Relaxed structures from a DFT study of the Σ5 (310)[001] symmetric tilt grain boundary in rock-salt TaC

They can include metastable forms and reference structures, such as a clean host or a free molecule. Learned potentials proposed many of the starting structures, and made any amorphous part.

One form of the boundary (34 C and 34 Ta atoms), relaxed in r2SCAN:
68
Lattice="4.4619 0 0 0 7.0548 0 0 0 26.6397" pbc="T T T"
C 1.115 0 0.067
Ta 3.346 0 0.067
C 3.346 4.931 0.749
Ta 1.115 4.936 0.853
C 1.115 2.82 1.476
Ta 3.346 2.838 1.501
Ta 1.115 0.732 2.117
C 3.346 0.701 2.19
Ta 3.346 5.6 2.846
C 1.115 5.635 2.918
C 3.346 3.5 3.624
Ta 1.115 3.414 3.721
Ta 3.346 1.307 4.188
C 1.115 1.398 4.351
Ta 1.115 6.381 4.838
C 3.346 6.391 5.085
C 1.115 4.277 5.689
Ta 3.346 4.412 5.664
C 3.346 4.277 7.766
Ta 1.115 4.412 7.791
C 1.115 6.391 8.369
Ta 3.346 6.381 8.616
C 3.346 1.398 9.103
Ta 1.115 1.307 9.266
Ta 3.346 3.414 9.734
C 1.115 3.5 9.831
C 3.346 5.635 10.536
Ta 1.115 5.6 10.608
C 1.115 0.701 11.264
Ta 3.346 0.732 11.337
Ta 1.115 2.838 11.953
C 3.346 2.82 11.978
Ta 3.346 4.936 12.601
C 1.115 4.931 12.705
Ta 1.115 0 13.387
C 3.346 0 13.387
C 1.115 2.124 14.069
Ta 3.346 2.119 14.173
Ta 1.115 4.217 14.821
C 3.346 4.235 14.796
Ta 3.346 6.323 15.437
C 1.115 6.354 15.51
C 3.346 1.42 16.238
Ta 1.115 1.455 16.166
C 1.115 3.555 16.943
Ta 3.346 3.641 17.04
Ta 1.115 5.748 17.508
C 3.346 5.657 17.671
Ta 3.346 0.674 18.158
C 1.115 0.664 18.405
Ta 1.115 2.642 18.983
C 3.346 2.778 19.008
Ta 3.346 2.642 21.11
C 1.115 2.778 21.085
C 3.346 0.664 21.689
Ta 1.115 0.674 21.936
C 1.115 5.657 22.423
Ta 3.346 5.748 22.585
Ta 1.115 3.641 23.053
C 3.346 3.555 23.15
C 1.115 1.42 23.856
Ta 3.346 1.455 23.928
C 3.346 6.354 24.584
Ta 1.115 6.323 24.656
C 1.115 4.235 25.298
Ta 3.346 4.217 25.273
Ta 1.115 2.119 25.921
C 3.346 2.124 26.025

One form of the boundary (36 C and 36 Ta atoms), relaxed in r2SCAN:
72
Lattice="4.4619 0 0 0 7.0548 0 0 0 26.7401" pbc="T T T"
Ta 3.346 6.335 0.059
C 1.115 6.36 0.123
Ta 1.115 4.247 0.828
C 3.346 4.223 0.764
C 1.115 2.126 1.521
Ta 3.346 2.098 1.479
Ta 1.115 0.023 2.211
C 3.346 0.005 2.204
C 1.115 4.932 2.905
Ta 3.346 4.913 2.869
Ta 1.115 2.807 3.609
C 3.346 2.825 3.652
C 1.115 0.719 4.4
Ta 3.346 0.697 4.4
Ta 1.115 5.605 4.87
C 3.346 5.646 4.926
C 1.115 3.608 5.882
Ta 3.346 3.799 5.992
Ta 1.115 1.507 6.399
C 3.346 1.43 6.458
C 3.346 4.957 7.799
Ta 1.115 5.034 7.858
Ta 3.346 0.271 8.266
C 1.115 0.081 8.375
C 3.346 2.119 9.331
Ta 1.115 2.077 9.387
C 1.115 4.247 9.857
Ta 3.346 4.224 9.857
Ta 1.115 6.335 10.648
C 3.346 6.352 10.605
C 1.115 1.405 11.352
Ta 3.346 1.386 11.388
Ta 1.115 3.55 12.047
C 3.346 3.532 12.053
C 1.115 5.653 12.736
Ta 3.346 5.625 12.778
Ta 1.115 0.72 13.429
C 3.346 0.695 13.493
C 1.115 2.832 14.135
Ta 3.346 2.808 14.198
Ta 1.115 4.957 14.849
C 3.346 4.929 14.891
C 1.115 7.05 15.574
Ta 3.346 7.032 15.581
Ta 1.115 2.141 16.239
C 3.346 2.122 16.275
C 1.115 4.23 17.022
Ta 3.346 4.247 16.979
C 3.346 6.335 17.77
Ta 1.115 6.358 17.77
Ta 3.346 1.45 18.24
C 1.115 1.409 18.296
C 3.346 3.447 19.253
Ta 1.115 3.256 19.362
Ta 3.346 5.548 19.769
C 1.115 5.625 19.828
Ta 3.346 2.021 21.228
C 1.115 2.098 21.169
Ta 1.115 6.783 21.636
C 3.346 6.974 21.745
C 1.115 4.936 22.701
Ta 3.346 4.977 22.757
Ta 1.115 2.831 23.227
C 3.346 2.808 23.227
C 1.115 0.703 23.976
Ta 3.346 0.72 24.018
C 3.346 5.65 24.723
Ta 1.115 5.669 24.758
C 1.115 3.522 25.423
Ta 3.346 3.504 25.417
Ta 1.115 1.43 26.148
C 3.346 1.402 26.106

One form of the boundary (76 C and 76 Ta atoms), relaxed in r2SCAN:
152
Lattice="4.4619 7.0548 0 -4.4619 7.0548 0 0 0 27.9736" pbc="T T T"
C -2.253 5.217 0.032
C 2.21 5.221 0.037
Ta -0.02 12.281 0.055
C -0.018 3.09 0.701
Ta -2.245 10.167 0.753
C -0.024 10.162 0.759
Ta 2.202 10.158 0.759
C -2.253 8.042 1.445
Ta -0.023 0.953 1.462
Ta -0.023 8.045 1.487
C 2.209 8.045 1.451
C -0.02 5.916 2.123
Ta -2.271 5.938 2.165
Ta 2.225 5.947 2.169
C -0.028 12.964 2.154
C -2.256 3.791 2.829
Ta -0.031 3.758 2.78
C 2.209 3.786 2.823
Ta -0.021 10.862 2.857
C -0.022 1.712 3.615
Ta -2.258 8.724 3.578
C -0.026 8.747 3.603
Ta 2.208 8.745 3.587
Ta -0.01 13.717 4.23
Ta -0.01 6.549 4.283
C -2.244 6.603 4.288
C 2.223 6.618 4.328
Ta -2.165 4.447 4.808
Ta 2.138 4.459 4.815
C -0.011 4.501 4.868
C 0.001 11.642 5.16
Ta -0.064 9.381 5.64
Ta 0.015 2.5 5.723
C -2.264 9.41 5.799
C 2.199 9.527 5.87
Ta -2.263 7.276 6.31
Ta 2.239 7.397 6.323
C -0.01 0.3 6.357
C 0 7.323 6.366
C -0.574 11.495 6.43
Ta -1.971 3.997 7.686
C 0.049 3.951 7.655
Ta 2.207 4.028 7.68
C -2.22 6.082 8.27
C 2.234 6.132 8.299
Ta 0.03 6.262 8.267
Ta -0.012 13.328 8.281
C 0.03 1.116 9.156
C 0.023 8.2 9.156
Ta -2.191 8.141 9.262
Ta 2.224 8.165 9.27
C -2.189 10.3 9.707
C 2.259 10.308 9.691
Ta 0.053 3.158 9.788
Ta 0.016 10.229 9.881
Ta -2.219 5.326 10.44
C 0.023 12.416 10.441
Ta 2.261 5.333 10.452
C 0.027 5.363 10.476
Ta 0.016 0.365 11.244
C -2.207 7.455 11.214
C 2.254 7.456 11.221
Ta 0.026 7.44 11.265
C 0.024 2.537 11.922
Ta -2.225 9.632 11.895
C 0.021 9.607 11.888
Ta 2.27 9.629 11.894
C -2.204 4.665 12.6
Ta 0.014 4.666 12.617
C 2.251 4.663 12.603
Ta 0.033 11.711 12.604
Ta -2.198 6.779 13.288
Ta 2.242 6.774 13.288
C 0.023 13.818 13.347
C 0.02 6.756 13.36
Ta 0.02 1.829 14.042
C -2.21 8.889 14.024
Ta 0.022 8.883 13.983
C 2.253 8.892 14.019
C 0.024 3.947 14.746
Ta 2.245 3.943 14.74
Ta -2.202 3.952 14.746
C 0.018 11.02 14.688
C -2.209 6.064 15.438
C 2.253 6.068 15.432
Ta 0.023 13.156 15.449
Ta 0.023 6.064 15.474
C 0.028 1.145 16.14
C 0.02 8.194 16.11
Ta -2.225 8.162 16.156
Ta 2.271 8.171 16.151
Ta 0.021 3.248 16.843
C -2.209 10.324 16.81
C 2.256 10.319 16.816
Ta 0.031 10.351 16.767
Ta -2.208 5.364 17.574
C 0.026 5.363 17.59
Ta 2.258 5.386 17.565
C 0.022 12.397 17.602
Ta 0.01 0.393 18.217
C -2.223 7.492 18.315
C 2.244 7.507 18.275
Ta 0.01 7.561 18.27
Ta -2.138 9.651 18.802
Ta 2.165 9.662 18.795
C 0.011 9.609 18.855
C -0.001 2.467 19.147
Ta 0.064 4.728 19.627
Ta -0.015 11.609 19.71
C 2.264 4.7 19.786
C -2.199 4.583 19.857
Ta -2.239 6.712 20.31
Ta 2.263 6.834 20.297
C 0.01 13.81 20.344
C 0.574 2.615 20.417
C 0 6.786 20.353
C -0.049 10.159 21.642
Ta -2.207 10.082 21.667
Ta 1.971 10.113 21.672
Ta 0.012 0.781 22.268
Ta -0.03 7.847 22.254
C -2.234 7.978 22.286
C 2.22 8.028 22.257
C -0.023 5.909 23.143
C -0.03 12.994 23.143
Ta 2.191 5.968 23.249
Ta -2.224 5.945 23.257
C -2.259 3.802 23.678
C 2.189 3.81 23.694
Ta -0.053 10.951 23.775
Ta -0.016 3.881 23.868
C -0.023 1.694 24.427
Ta -2.261 8.777 24.439
Ta 2.219 8.784 24.427
C -0.027 8.747 24.463
C -2.254 6.654 25.207
C 2.207 6.655 25.201
Ta -0.016 13.745 25.231
Ta -0.026 6.67 25.251
Ta -2.27 4.48 25.881
C -0.021 4.503 25.875
Ta 2.225 4.478 25.882
C -0.024 11.572 25.909
Ta -0.033 2.399 26.591
C -2.251 9.446 26.59
Ta -0.014 9.444 26.604
C 2.204 9.444 26.587
C -0.023 0.292 27.334
Ta -2.242 7.335 27.275
Ta 2.198 7.331 27.275
C -0.02 7.354 27.347
Ta -0.022 5.226 27.97

One form of the boundary (76 C and 76 Ta atoms), relaxed in r2SCAN:
152
Lattice="4.4619 7.0548 0 -4.4619 7.0548 0 0 0 27.9738" pbc="T T T"
C -2.21 5.221 0.036
C 2.253 5.217 0.031
Ta 0.02 12.281 0.054
C 0.018 3.09 0.7
Ta -2.202 10.158 0.758
C 0.024 10.162 0.757
Ta 2.245 10.167 0.751
C -2.209 8.045 1.45
C 2.252 8.042 1.444
Ta 0.022 0.953 1.461
Ta 0.023 8.045 1.485
C 0.02 5.916 2.122
Ta -2.225 5.947 2.167
Ta 2.271 5.938 2.163
C 0.028 12.964 2.152
C -2.209 3.786 2.821
Ta 0.031 3.758 2.779
C 2.256 3.79 2.828
Ta 0.021 10.862 2.855
C 0.022 1.712 3.614
Ta -2.208 8.745 3.585
C 0.026 8.747 3.601
Ta 2.258 8.723 3.576
Ta 0.01 13.716 4.229
Ta 0.009 6.549 4.282
C -2.223 6.618 4.326
C 2.244 6.603 4.286
Ta 2.165 4.447 4.807
Ta -2.138 4.459 4.813
C 0.011 4.501 4.867
C -0.002 11.643 5.159
Ta 0.064 9.381 5.638
Ta -0.015 2.5 5.722
C 2.264 9.41 5.797
C -2.199 9.527 5.868
Ta 2.262 7.276 6.309
Ta -2.239 7.398 6.322
C 0.01 0.3 6.355
C 0 7.323 6.365
C 0.574 11.495 6.428
Ta -2.207 4.027 7.679
C -0.049 3.951 7.654
Ta 1.971 3.997 7.684
C -2.234 6.132 8.297
C 2.22 6.082 8.268
Ta -0.03 6.262 8.266
Ta 0.012 13.328 8.279
C -0.03 1.116 9.154
C -0.023 8.2 9.155
Ta 2.191 8.141 9.26
Ta -2.224 8.165 9.268
C -2.259 10.308 9.689
C 2.189 10.3 9.705
Ta -0.053 3.158 9.786
Ta -0.016 10.229 9.88
Ta 2.219 5.326 10.439
C -0.023 12.416 10.439
Ta -2.261 5.333 10.451
C -0.027 5.363 10.475
Ta -0.016 0.365 11.242
C -2.254 7.456 11.219
C 2.207 7.455 11.213
Ta -0.026 7.44 11.263
C -0.024 2.537 11.92
Ta -2.27 9.629 11.892
C -0.02 9.607 11.887
Ta 2.226 9.632 11.894
C -2.251 4.664 12.602
Ta -0.014 4.666 12.616
C 2.204 4.665 12.598
Ta -0.033 11.711 12.602
Ta -2.242 6.775 13.286
Ta 2.198 6.779 13.287
C -0.023 13.818 13.346
C -0.02 6.756 13.358
Ta -0.02 1.829 14.04
C -2.253 8.893 14.017
Ta -0.022 8.883 13.981
C 2.21 8.889 14.023
Ta -2.245 3.943 14.738
C -0.024 3.947 14.744
Ta 2.202 3.952 14.745
C -0.018 11.02 14.687
C -2.252 6.068 15.43
C 2.209 6.064 15.436
Ta -0.022 13.157 15.447
Ta -0.023 6.065 15.472
C -0.028 1.145 16.139
Ta -2.271 8.171 16.15
C -0.02 8.194 16.109
Ta 2.225 8.163 16.154
Ta -0.021 3.248 16.842
C -2.256 10.319 16.814
C 2.209 10.324 16.808
Ta -0.031 10.351 16.765
Ta -2.258 5.386 17.563
C -0.026 5.363 17.588
Ta 2.208 5.364 17.572
C -0.022 12.398 17.601
Ta -0.01 0.393 18.216
C -2.244 7.507 18.273
C 2.223 7.492 18.313
Ta -0.009 7.561 18.269
Ta -2.165 9.663 18.793
Ta 2.138 9.651 18.8
C -0.011 9.609 18.853
C 0.002 2.467 19.145
Ta -0.064 4.728 19.625
Ta 0.015 11.609 19.708
C -2.264 4.7 19.784
C 2.199 4.583 19.855
Ta 2.239 6.712 20.309
Ta -2.262 6.833 20.296
C -0.01 13.809 20.342
C -0.574 2.615 20.415
C 0 6.786 20.351
C 0.049 10.159 21.641
Ta -1.971 10.113 21.671
Ta 2.207 10.082 21.665
Ta -0.012 0.781 22.266
Ta 0.03 7.847 22.252
C -2.22 8.028 22.255
C 2.234 7.978 22.284
C 0.023 5.909 23.142
C 0.03 12.994 23.141
Ta -2.191 5.968 23.247
Ta 2.224 5.945 23.255
C -2.189 3.81 23.692
C 2.259 3.802 23.676
Ta 0.053 10.951 23.773
Ta 0.016 3.881 23.866
C 0.023 1.693 24.426
Ta -2.219 8.784 24.425
Ta 2.261 8.777 24.437
C 0.027 8.747 24.462
C -2.207 6.655 25.199
Ta 0.026 6.67 25.25
C 2.254 6.654 25.206
Ta 0.016 13.745 25.229
Ta -2.226 4.477 25.881
C 0.02 4.503 25.874
Ta 2.27 4.48 25.879
C 0.024 11.572 25.907
Ta 0.033 2.399 26.589
C -2.204 9.444 26.585
Ta 0.014 9.444 26.603
C 2.251 9.446 26.589
C 0.023 0.292 27.332
Ta -2.198 7.331 27.274
Ta 2.242 7.335 27.273
C 0.02 7.354 27.345
Ta 0.022 5.226 27.968

One form of the boundary (68 C and 68 Ta atoms), relaxed in r2SCAN:
136
Lattice="8.9237 0 0 0 7.0548 0 0 0 25.145" pbc="T T T"
C 0.017 6.044 -0.002
Ta 0.004 3.928 0.702
C 2.241 3.904 0.677
Ta 4.483 3.914 0.684
C 6.708 3.904 0.669
C 0.011 1.789 1.387
Ta 2.245 1.807 1.399
C 4.474 1.801 1.433
Ta 6.702 1.802 1.386
Ta 0.021 6.712 2.116
C 2.239 6.741 2.099
Ta 4.466 6.715 2.122
C 6.708 6.741 2.09
C 0.012 4.623 2.795
Ta 2.277 4.647 2.817
C 4.479 4.61 2.793
Ta 6.675 4.645 2.825
Ta 0.007 2.503 3.422
C 2.244 2.485 3.486
Ta 4.49 2.503 3.518
C 6.707 2.483 3.478
C 0.01 0.388 4.247
C 4.479 0.4 4.241
Ta 6.722 0.365 4.238
Ta 2.229 0.385 4.258
Ta 0.023 5.258 4.932
Ta 4.44 5.31 4.894
C 2.234 5.317 4.983
C 6.695 5.308 4.972
Ta 2.157 3.152 5.446
C 0.007 3.197 5.538
Ta 6.774 3.161 5.481
C 4.462 3.279 5.82
Ta 4.489 1.038 6.299
Ta 0.001 1.158 6.341
C 6.725 1.06 6.402
C 2.253 1.161 6.457
C 0.002 6.028 7.029
C 4.469 6.037 7.029
Ta 2.249 6.101 6.987
Ta 6.701 6.053 6.978
C 5.013 3.137 7.119
C 8.883 2.428 8.327
Ta 6.728 2.488 8.312
Ta 1.99 2.414 8.367
C 2.228 4.552 8.84
Ta 8.913 4.81 8.813
C 6.715 4.635 8.93
Ta 4.481 4.726 8.886
C 4.449 6.664 9.789
C 8.904 6.655 9.849
Ta 2.226 6.62 9.882
Ta 6.676 6.654 9.906
C 2.209 1.713 10.379
C 6.661 1.733 10.368
Ta 4.457 1.648 10.507
Ta 8.879 1.673 10.46
Ta 2.233 3.809 11.063
C 4.446 3.842 11.079
Ta 6.668 3.819 11.073
C 8.908 3.853 11.114
C 2.218 5.936 11.865
Ta 4.438 5.893 11.877
C 6.674 5.944 11.874
Ta 8.921 5.908 11.899
C 4.448 1.018 12.542
Ta 2.197 1.068 12.538
Ta 6.699 1.077 12.536
C 8.907 1.011 12.571
C 2.216 3.15 13.242
C 6.683 3.151 13.249
Ta 4.441 3.14 13.257
Ta 8.92 3.126 13.274
Ta 6.679 5.247 13.972
Ta 2.222 5.253 13.958
C 4.449 5.254 14.006
C 8.913 5.265 13.959
C 2.215 0.314 14.663
Ta 4.457 0.34 14.695
C 6.684 0.314 14.672
Ta 8.903 0.342 14.689
Ta 2.249 2.41 15.397
C 4.445 2.445 15.365
Ta 6.646 2.407 15.39
C 8.911 2.432 15.368
Ta 8.917 4.551 15.995
C 2.217 4.572 16.051
Ta 4.433 4.552 16.09
C 6.68 4.57 16.058
Ta 2.201 6.69 16.811
C 4.445 6.655 16.814
Ta 6.694 6.67 16.83
C 8.913 6.667 16.819
C 2.228 1.747 17.544
Ta 4.483 1.745 17.466
Ta 8.901 1.797 17.504
C 6.69 1.738 17.556
Ta 6.767 3.903 18.019
Ta 2.15 3.894 18.054
C 8.916 3.858 18.11
C 4.462 3.776 18.393
Ta 8.923 5.897 18.913
Ta 4.435 6.017 18.872
C 6.671 5.894 19.029
C 2.199 5.995 18.974
Ta 2.223 1.002 19.55
C 4.455 1.018 19.602
Ta 6.675 0.954 19.56
C 8.922 1.027 19.602
C 3.911 3.918 19.692
C 0.041 4.627 20.9
Ta 2.195 4.566 20.884
Ta 6.934 4.641 20.939
Ta 0.011 2.245 21.386
C 6.696 2.503 21.412
Ta 4.443 2.329 21.458
C 2.209 2.42 21.502
C 0.02 0.4 22.422
C 4.475 0.391 22.362
Ta 2.248 0.4 22.479
Ta 6.698 0.435 22.455
C 2.263 5.322 22.94
C 6.714 5.342 22.951
Ta 0.045 5.382 23.032
Ta 4.467 5.407 23.079
Ta 2.256 3.235 23.645
Ta 6.691 3.245 23.636
C 0.016 3.202 23.686
C 4.477 3.213 23.651
C 2.25 1.111 24.446
C 6.705 1.119 24.437
Ta 4.486 1.162 24.449
Ta 0.002 1.147 24.471
Ta 2.224 5.978 25.108
C 4.475 6.037 25.114
Ta 6.727 5.987 25.11

The cleaved cell (34 C and 34 Ta atoms), relaxed in r2SCAN with forces of up to 0.10 eV/Å left:
68
Lattice="4.4619 0 0 0 7.0548 0 0 0 39.6397" pbc="T T F"
C 3.35 4.346 7.45
Ta 1.119 4.421 7.682
C 1.119 6.376 8.187
Ta 3.35 6.331 8.403
C 3.35 1.368 8.88
Ta 1.119 1.29 9.046
Ta 3.35 3.382 9.469
C 1.119 3.524 9.562
C 3.35 5.628 10.329
Ta 1.119 5.621 10.396
C 1.119 0.705 11.044
Ta 3.35 0.732 11.135
C 3.35 2.829 11.724
Ta 1.119 2.858 11.669
Ta 3.35 4.925 12.382
C 1.119 4.935 12.482
Ta 1.119 0.018 13.171
C 3.35 0.007 13.16
C 1.119 2.132 13.827
Ta 3.35 2.133 13.943
Ta 1.119 4.208 14.59
C 3.35 4.242 14.574
Ta 3.35 6.332 15.191
C 1.119 6.359 15.283
Ta 1.119 1.469 15.947
C 3.35 1.428 15.999
C 1.119 3.566 16.716
Ta 3.35 3.655 16.811
Ta 1.119 5.758 17.275
C 3.35 5.668 17.435
Ta 3.35 0.685 17.919
C 1.119 0.676 18.17
Ta 1.119 2.652 18.754
C 3.35 2.784 18.78
Ta 3.35 2.652 20.885
C 1.119 2.784 20.86
C 3.35 0.676 21.47
Ta 1.119 0.685 21.721
C 1.119 5.668 22.204
Ta 3.35 5.758 22.365
Ta 1.119 3.655 22.829
C 3.35 3.566 22.923
C 1.119 1.428 23.641
Ta 3.35 1.469 23.693
Ta 1.119 6.332 24.449
C 3.35 6.359 24.357
C 1.119 4.242 25.066
Ta 3.35 4.208 25.05
Ta 1.119 2.133 25.696
C 3.35 2.132 25.813
C 1.119 0.007 26.48
Ta 3.35 0.018 26.468
C 3.35 4.935 27.158
Ta 1.119 4.925 27.257
C 1.119 2.829 27.915
Ta 3.35 2.858 27.971
Ta 1.119 0.732 28.505
C 3.35 0.705 28.596
Ta 3.35 5.621 29.244
C 1.119 5.628 29.311
C 3.35 3.524 30.077
Ta 1.119 3.382 30.171
Ta 3.35 1.29 30.594
C 1.119 1.368 30.76
Ta 1.119 6.331 31.236
C 3.35 6.376 31.452
Ta 3.35 4.421 31.958
C 1.119 4.346 32.189

The cleaved cell (20 C and 20 Ta atoms), relaxed in r2SCAN:
40
Lattice="4.4619 0 0 0 7.0548 0 0 0 27.1097" pbc="T T F"
C 4.459 4.828 6.812
Ta 2.228 4.753 7.034
C 2.228 2.807 7.541
Ta 4.459 2.845 7.756
C 4.459 0.748 8.206
Ta 2.228 0.835 8.399
C 2.228 5.651 8.898
Ta 4.459 5.807 8.855
C 4.459 3.547 9.674
Ta 2.228 3.54 9.769
C 2.228 1.417 10.381
Ta 4.459 1.4 10.463
Ta 2.228 6.342 11.022
C 4.459 6.346 11.064
Ta 4.459 4.253 11.735
C 2.228 4.258 11.826
Ta 2.228 2.112 12.486
C 4.459 2.142 12.531
C 2.228 0.003 13.198
Ta 4.459 0.004 13.199
Ta 2.228 4.946 13.91
C 4.459 4.947 13.911
C 2.228 2.809 14.579
Ta 4.459 2.839 14.623
C 4.459 0.692 15.283
Ta 2.228 0.698 15.374
C 2.228 5.659 16.045
Ta 4.459 5.663 16.088
Ta 2.228 3.55 16.646
C 4.459 3.533 16.729
Ta 4.459 1.41 17.34
C 2.228 1.403 17.435
C 4.459 6.354 18.212
Ta 2.228 6.198 18.254
Ta 4.459 4.116 18.71
C 2.228 4.203 18.904
Ta 2.228 2.105 19.354
C 4.459 2.143 19.569
Ta 4.459 0.197 20.075
C 2.228 0.122 20.297
